Relaxed structures from a DFT study of CHNH adsorbed on Sc/Si-terminated ScSi(010) (axes c < a < b)

They can include metastable forms and reference structures, such as a clean host or a free molecule. Learned potentials proposed many of the starting structures, and made any amorphous part.

A slab (CH2NSc32Si32), relaxed in rev-vdW-DF2 with the first 32 atoms held:
68
Lattice="10.8048 0 0 -0.896 10.7675 0 0 0 25" pbc="T T F"
Sc 0.619 0.673 6
Sc 6.022 0.673 6
Sc 3.096 3.365 6
Sc 8.499 3.365 6
Sc 0.171 6.057 6
Sc 5.574 6.057 6
Sc 2.648 8.749 6
Sc 8.051 8.749 6
Si 3.321 0.673 6.562
Si 8.723 0.673 6.562
Si 0.395 3.365 6.562
Si 5.798 3.365 6.562
Si 2.873 6.057 6.562
Si 8.275 6.057 6.562
Si -0.053 8.749 6.562
Si 5.35 8.749 6.562
Si 4.559 2.019 8.182
Si 9.961 2.019 8.182
Si 1.634 4.711 8.182
Si 7.036 4.711 8.182
Si 4.111 7.403 8.182
Si 9.514 7.403 8.182
Si 1.186 10.095 8.182
Si 6.588 10.095 8.182
Sc 1.858 2.019 8.744
Sc 7.26 2.019 8.744
Sc 4.335 4.711 8.744
Sc 9.738 4.711 8.744
Sc 1.41 7.403 8.744
Sc 6.812 7.403 8.744
Sc 3.887 10.095 8.744
Sc 9.289 10.095 8.744
Sc 4.554 2.024 10.944
Sc 9.915 2.007 10.934
Sc 1.615 4.728 10.924
Sc 7.07 4.715 10.946
Sc 4.119 7.45 10.934
Sc 1.184 10.061 10.946
Sc 6.584 10.099 10.94
Sc 9.531 7.386 10.954
Si 1.79 1.96 11.428
Si 4.389 4.783 11.429
Si 7.244 2.03 11.519
Si 9.74 4.694 11.529
Si 1.426 7.402 11.529
Si 6.825 7.404 11.496
Si 3.874 10.11 11.519
Si 9.289 10.082 11.496
Si 3.041 3.416 12.776
Si 6.052 0.644 13.113
Si 0.618 0.649 13.164
Si 8.464 3.353 13.201
Si 0.187 6.042 13.209
Si 5.597 6.06 13.165
Si 8.063 8.736 13.168
Si 2.657 8.784 13.201
Sc 8.726 0.655 13.585
Sc 0.421 3.33 13.576
Sc 2.909 6.035 13.576
Sc 8.28 6.048 13.599
Sc -0.044 8.744 13.599
Sc 5.367 8.747 13.585
Sc 3.358 0.871 13.714
Sc 5.604 3.311 13.714
C 3.172 3.294 14.619
N 4.165 2.381 15.131
H 2.56 3.859 15.358
H 4.206 2.342 16.154

A slab (CH2NSc32Si32), relaxed in rev-vdW-DF2 with the first 32 atoms held:
68
Lattice="10.8048 0 0 -0.896 10.7675 0 0 0 25" pbc="T T F"
Sc 0.619 0.673 6
Sc 6.022 0.673 6
Sc 3.096 3.365 6
Sc 8.499 3.365 6
Sc 0.171 6.057 6
Sc 5.574 6.057 6
Sc 2.648 8.749 6
Sc 8.051 8.749 6
Si 3.321 0.673 6.562
Si 8.723 0.673 6.562
Si 0.395 3.365 6.562
Si 5.798 3.365 6.562
Si 2.873 6.057 6.562
Si 8.275 6.057 6.562
Si -0.053 8.749 6.562
Si 5.35 8.749 6.562
Si 4.559 2.019 8.182
Si 9.961 2.019 8.182
Si 1.634 4.711 8.182
Si 7.036 4.711 8.182
Si 4.111 7.403 8.182
Si 9.514 7.403 8.182
Si 1.186 10.095 8.182
Si 6.588 10.095 8.182
Sc 1.858 2.019 8.744
Sc 7.26 2.019 8.744
Sc 4.335 4.711 8.744
Sc 9.738 4.711 8.744
Sc 1.41 7.403 8.744
Sc 6.812 7.403 8.744
Sc 3.887 10.095 8.744
Sc 9.289 10.095 8.744
Sc 4.561 2.022 10.946
Sc 9.962 2.019 10.936
Sc 1.616 4.731 10.924
Sc 4.111 7.402 10.939
Sc 9.513 7.405 10.936
Sc 6.606 10.081 10.925
Sc 7.021 4.697 10.957
Sc 1.197 10.111 10.951
Si 1.857 2.03 11.498
Si 7.271 2.014 11.495
Si 4.331 4.722 11.494
Si 9.716 4.709 11.501
Si 1.409 7.424 11.501
Si 6.811 7.383 11.505
Si 3.894 10.093 11.492
Si 9.307 10.097 11.502
Si 6.083 0.616 13.076
Si 3.034 3.426 13.081
Si 0.648 0.685 13.176
Si 8.464 3.357 13.17
Si 5.565 6.018 13.174
Si 0.154 6.072 13.158
Si 8.064 8.736 13.16
Si 2.657 8.787 13.174
Sc 8.746 0.661 13.573
Sc 0.37 3.38 13.569
Sc 8.263 6.046 13.592
Sc 2.853 6.088 13.572
Sc 5.365 8.727 13.572
Sc -0.041 8.763 13.588
Sc 3.435 0.81 13.669
Sc 5.662 3.214 13.789
C 4.324 2.102 15.414
N 5.227 2.923 15.879
H 3.536 1.753 16.137
H 5.178 3.229 16.856

A slab (CH2NSc32Si32), relaxed in rev-vdW-DF2 with the first 32 atoms held:
68
Lattice="10.8048 0 0 -0.896 10.7675 0 0 0 25" pbc="T T F"
Sc 0.619 0.673 6
Sc 6.022 0.673 6
Sc 3.096 3.365 6
Sc 8.499 3.365 6
Sc 0.171 6.057 6
Sc 5.574 6.057 6
Sc 2.648 8.749 6
Sc 8.051 8.749 6
Si 3.321 0.673 6.562
Si 8.723 0.673 6.562
Si 0.395 3.365 6.562
Si 5.798 3.365 6.562
Si 2.873 6.057 6.562
Si 8.275 6.057 6.562
Si -0.053 8.749 6.562
Si 5.35 8.749 6.562
Si 4.559 2.019 8.182
Si 9.961 2.019 8.182
Si 1.634 4.711 8.182
Si 7.036 4.711 8.182
Si 4.111 7.403 8.182
Si 9.514 7.403 8.182
Si 1.186 10.095 8.182
Si 6.588 10.095 8.182
Sc 1.858 2.019 8.744
Sc 7.26 2.019 8.744
Sc 4.335 4.711 8.744
Sc 9.738 4.711 8.744
Sc 1.41 7.403 8.744
Sc 6.812 7.403 8.744
Sc 3.887 10.095 8.744
Sc 9.289 10.095 8.744
Sc 4.562 2.023 10.948
Sc 9.962 2.019 10.938
Sc 1.617 4.73 10.924
Sc 4.111 7.403 10.938
Sc 9.514 7.404 10.935
Sc 6.609 10.079 10.924
Sc 7.022 4.695 10.957
Sc 1.199 10.109 10.951
Si 1.856 2.028 11.495
Si 7.272 2.015 11.494
Si 4.33 4.722 11.495
Si 9.717 4.708 11.503
Si 1.41 7.423 11.502
Si 6.811 7.382 11.503
Si 3.897 10.094 11.494
Si 9.31 10.097 11.502
Si 6.088 0.613 13.079
Si 3.031 3.426 13.079
Si 0.653 0.685 13.176
Si 8.462 3.354 13.173
Si 5.566 6.019 13.173
Si 0.155 6.071 13.159
Si 8.066 8.734 13.159
Si 2.658 8.783 13.176
Sc 8.751 0.658 13.572
Sc 0.371 3.379 13.57
Sc 8.264 6.045 13.592
Sc 2.856 6.084 13.572
Sc 5.365 8.726 13.57
Sc -0.04 8.763 13.588
Sc 3.444 0.806 13.664
Sc 5.656 3.211 13.793
C 4.495 1.955 15.43
N 5.328 2.845 15.889
H 3.919 1.359 16.19
H 5.439 2.971 16.9
